Relaxed structures: Fm-3m CdO(100) on Cmcm Gd3NbO7(010)

5 cells of CdO(100) on 1 of Gd3NbO7(010), with [031] along [100]; the film is strained by +1.0% and −0.1% in the plane and −0.2% along its normal. The learned potential PET-MAD placed the film on the substrate, for up to three pairs of terminations. DFT then relaxed up to 6 Å on each side of the interface, with the rest of the substrate held and the rest of the film rigid, and the same atoms of each slab alone.

The interface (50 Cd, 24 Gd, 8 Nb and 106 O atoms), relaxed in r2SCAN+rVV10:
188
Lattice="7.4295 0 0 0 7.5122 0 0 0 60.48" pbc="T T F"
O 7.335 5.635 7.64
Gd 1.547 5.61 8.9
Gd 5.756 5.65 8.968
O 3.644 5.625 9.669
O 1.539 0.115 9.899
O 1.534 3.604 9.918
O 5.791 0.143 9.998
O 5.805 3.636 9.955
O 7.403 5.635 10.547
Nb 7.361 0.064 11.094
Nb 7.415 3.691 11.082
Gd 3.731 3.886 11.216
Gd 3.456 7.41 11.172
O 7.427 1.883 11.857
O 3.72 1.876 12.267
O 1.428 4.003 12.488
O 5.974 3.968 12.51
O 3.734 5.658 12.525
O 1.549 7.329 12.457
O 6.204 7.237 12.604
Gd 1.722 1.889 13.562
Gd 5.713 1.872 13.561
Gd 5.481 5.612 13.945
Gd 1.943 5.657 13.916
O 0 1.878 14.936
O 0 5.634 15.004
O 2.255 0.239 15.065
O 5.174 0.239 15.065
O 2.255 3.517 15.065
O 5.174 3.517 15.065
O 3.715 5.634 15.672
Gd 0 0 16.37
Nb 3.715 0 16.37
Gd 0 3.756 16.37
Nb 3.715 3.756 16.37
O 3.715 1.878 17.067
O 0 1.878 17.735
O 2.255 3.995 17.674
O 5.174 3.995 17.674
O 2.255 7.274 17.674
O 5.174 7.274 17.674
O 0 5.634 17.803
Gd 1.99 1.878 18.814
Gd 5.439 1.878 18.814
Gd 1.725 5.634 19.197
Gd 5.705 5.634 19.197
O 3.715 1.878 20.208
O 1.46 0.239 20.337
O 5.97 0.239 20.337
O 1.46 3.517 20.337
O 5.97 3.517 20.337
O 3.715 5.634 20.275
O 0 5.634 20.943
Nb 0 0 21.641
Gd 3.715 0 21.641
Nb 0 3.756 21.641
Gd 3.715 3.756 21.641
O 0 1.878 22.339
O 1.46 3.995 22.945
O 5.97 3.995 22.945
O 1.46 7.274 22.945
O 5.97 7.274 22.945
O 3.715 1.878 23.007
O 3.715 5.634 23.074
Gd 1.758 1.871 24.046
Gd 5.652 1.892 24.106
Gd 1.998 5.599 24.484
Gd 5.418 5.666 24.503
O 2.501 3.476 25.439
O 0.022 1.954 25.46
O 2.182 0.203 25.588
O 5.21 3.576 25.576
O 5.166 0.263 25.712
O 7.427 5.641 25.709
O 3.683 5.654 26.235
Gd 0.183 0.152 26.737
Gd 7.191 3.682 26.846
Nb 3.683 3.788 26.966
Nb 3.657 7.449 27.063
O 3.681 1.881 27.523
O 2.014 3.948 28.003
O 5.276 3.887 28.12
O 7.309 1.863 28.237
O 2.036 7.468 28.187
O 4.945 7.218 28.432
Gd 5.353 1.757 29.221
Gd 1.887 2.063 29.187
O 3.672 2.662 30.201
O 1.106 2.647 31.441
O 5.895 1.089 31.478
Cd 2.225 4.892 31.685
Cd 5.115 6.511 31.682
Cd 0.627 0.357 31.813
Cd 6.537 3.573 31.804
O 0.029 5.678 31.842
O 2.809 7.179 31.871
O 4.486 4.471 32.02
Cd 3.594 1.86 32.066
O 0.659 0.495 34.138
Cd 5.871 1.199 34.142
Cd 1.356 2.703 34.122
O 6.584 3.386 34.137
O 2.097 4.874 34.131
Cd 7.333 5.704 34.119
Cd 2.864 7.128 34.145
O 3.601 1.951 34.193
Cd 4.373 4.27 34.196
O 5.15 6.566 34.169
Cd 0.639 0.446 36.474
O 5.84 1.198 36.474
Cd 3.611 1.949 36.474
O 1.382 2.7 36.474
Cd 6.582 3.451 36.474
O 4.354 4.202 36.474
Cd 2.125 4.954 36.474
O 7.325 5.705 36.474
Cd 5.097 6.456 36.474
O 2.868 7.207 36.474
O 0.639 0.446 38.823
Cd 5.84 1.198 38.823
O 3.611 1.949 38.823
Cd 1.382 2.7 38.823
O 6.582 3.451 38.823
Cd 4.354 4.202 38.823
O 2.125 4.954 38.823
Cd 7.325 5.705 38.823
O 5.097 6.456 38.823
Cd 2.868 7.207 38.823
Cd 0.639 0.446 41.171
O 5.84 1.198 41.171
Cd 3.611 1.949 41.171
O 1.382 2.7 41.171
Cd 6.582 3.451 41.171
O 4.354 4.202 41.171
Cd 2.125 4.954 41.171
O 7.325 5.705 41.171
Cd 5.097 6.456 41.171
O 2.868 7.207 41.171
O 0.639 0.446 43.52
Cd 5.84 1.198 43.52
O 3.611 1.949 43.52
Cd 1.382 2.7 43.52
O 6.582 3.451 43.52
Cd 4.354 4.202 43.52
O 2.125 4.954 43.52
Cd 7.325 5.705 43.52
O 5.097 6.456 43.52
Cd 2.868 7.207 43.52
Cd 0.639 0.446 45.869
O 5.84 1.198 45.869
Cd 3.611 1.949 45.869
O 1.382 2.7 45.869
Cd 6.582 3.451 45.869
O 4.354 4.202 45.869
Cd 2.125 4.954 45.869
O 7.325 5.705 45.869
Cd 5.097 6.456 45.869
O 2.868 7.207 45.869
O 0.639 0.446 48.218
Cd 5.84 1.198 48.218
O 3.611 1.949 48.218
Cd 1.382 2.7 48.218
O 6.582 3.451 48.218
Cd 4.354 4.202 48.218
O 2.125 4.954 48.218
Cd 7.325 5.705 48.218
O 5.097 6.456 48.218
Cd 2.868 7.207 48.218
Cd 0.638 0.444 50.546
O 5.839 1.198 50.537
Cd 3.61 1.946 50.546
O 1.381 2.7 50.537
Cd 6.582 3.449 50.546
O 4.353 4.202 50.537
Cd 2.124 4.951 50.546
O 7.325 5.705 50.537
Cd 5.096 6.454 50.546
O 2.867 7.207 50.537
O 0.637 0.446 52.867
Cd 5.84 1.196 52.861
O 3.609 1.948 52.867
Cd 1.382 2.698 52.861
O 6.581 3.451 52.867
Cd 4.354 4.2 52.861
O 2.123 4.953 52.867
Cd 7.326 5.703 52.861
O 5.095 6.456 52.867
Cd 2.868 7.205 52.861

The strained slab of Fm-3m CdO(100) alone (50 Cd and 50 O atoms), relaxed in r2SCAN+rVV10:
100
Lattice="7.4295 0 0 0 7.5122 0 0 0 34.56" pbc="T T F"
Cd 0.601 0.451 6.769
O 5.802 1.202 6.751
Cd 3.573 1.953 6.769
O 1.344 2.704 6.751
Cd 6.545 3.455 6.769
O 4.316 4.207 6.751
Cd 2.087 4.958 6.769
O 7.287 5.709 6.751
Cd 5.059 6.46 6.769
O 2.83 7.212 6.751
O 0.601 0.451 9.084
Cd 5.802 1.202 9.081
O 3.573 1.953 9.084
Cd 1.344 2.704 9.081
O 6.545 3.456 9.084
Cd 4.316 4.207 9.081
O 2.087 4.958 9.084
Cd 7.288 5.709 9.081
O 5.059 6.461 9.084
Cd 2.83 7.212 9.081
Cd 0.601 0.451 11.408
O 5.802 1.203 11.408
Cd 3.573 1.954 11.408
O 1.344 2.705 11.408
Cd 6.545 3.456 11.408
O 4.316 4.207 11.408
Cd 2.087 4.959 11.408
O 7.288 5.71 11.408
Cd 5.059 6.461 11.408
O 2.83 7.212 11.408
O 0.601 0.451 13.757
Cd 5.802 1.203 13.757
O 3.573 1.954 13.757
Cd 1.344 2.705 13.757
O 6.545 3.456 13.757
Cd 4.316 4.207 13.757
O 2.087 4.959 13.757
Cd 7.288 5.71 13.757
O 5.059 6.461 13.757
Cd 2.83 7.212 13.757
Cd 0.601 0.451 16.106
O 5.802 1.203 16.106
Cd 3.573 1.954 16.106
O 1.344 2.705 16.106
Cd 6.545 3.456 16.106
O 4.316 4.207 16.106
Cd 2.087 4.959 16.106
O 7.288 5.71 16.106
Cd 5.059 6.461 16.106
O 2.83 7.212 16.106
O 0.601 0.451 18.455
Cd 5.802 1.203 18.455
O 3.573 1.954 18.455
Cd 1.344 2.705 18.455
O 6.545 3.456 18.455
Cd 4.316 4.207 18.455
O 2.087 4.959 18.455
Cd 7.288 5.71 18.455
O 5.059 6.461 18.455
Cd 2.83 7.212 18.455
Cd 0.601 0.451 20.803
O 5.802 1.203 20.803
Cd 3.573 1.954 20.803
O 1.344 2.705 20.803
Cd 6.545 3.456 20.803
O 4.316 4.207 20.803
Cd 2.087 4.959 20.803
O 7.288 5.71 20.803
Cd 5.059 6.461 20.803
O 2.83 7.212 20.803
O 0.601 0.451 23.152
Cd 5.802 1.203 23.152
O 3.573 1.954 23.152
Cd 1.344 2.705 23.152
O 6.545 3.456 23.152
Cd 4.316 4.207 23.152
O 2.087 4.959 23.152
Cd 7.288 5.71 23.152
O 5.059 6.461 23.152
Cd 2.83 7.212 23.152
Cd 0.601 0.449 25.481
O 5.801 1.202 25.471
Cd 3.572 1.951 25.481
O 1.344 2.705 25.471
Cd 6.544 3.454 25.481
O 4.315 4.207 25.471
Cd 2.087 4.956 25.481
O 7.287 5.71 25.471
Cd 5.058 6.459 25.481
O 2.829 7.212 25.471
O 0.6 0.451 27.801
Cd 5.802 1.201 27.795
O 3.571 1.954 27.801
Cd 1.345 2.703 27.795
O 6.543 3.456 27.801
Cd 4.316 4.205 27.795
O 2.086 4.958 27.801
Cd 7.288 5.708 27.795
O 5.057 6.461 27.801
Cd 2.831 7.21 27.795
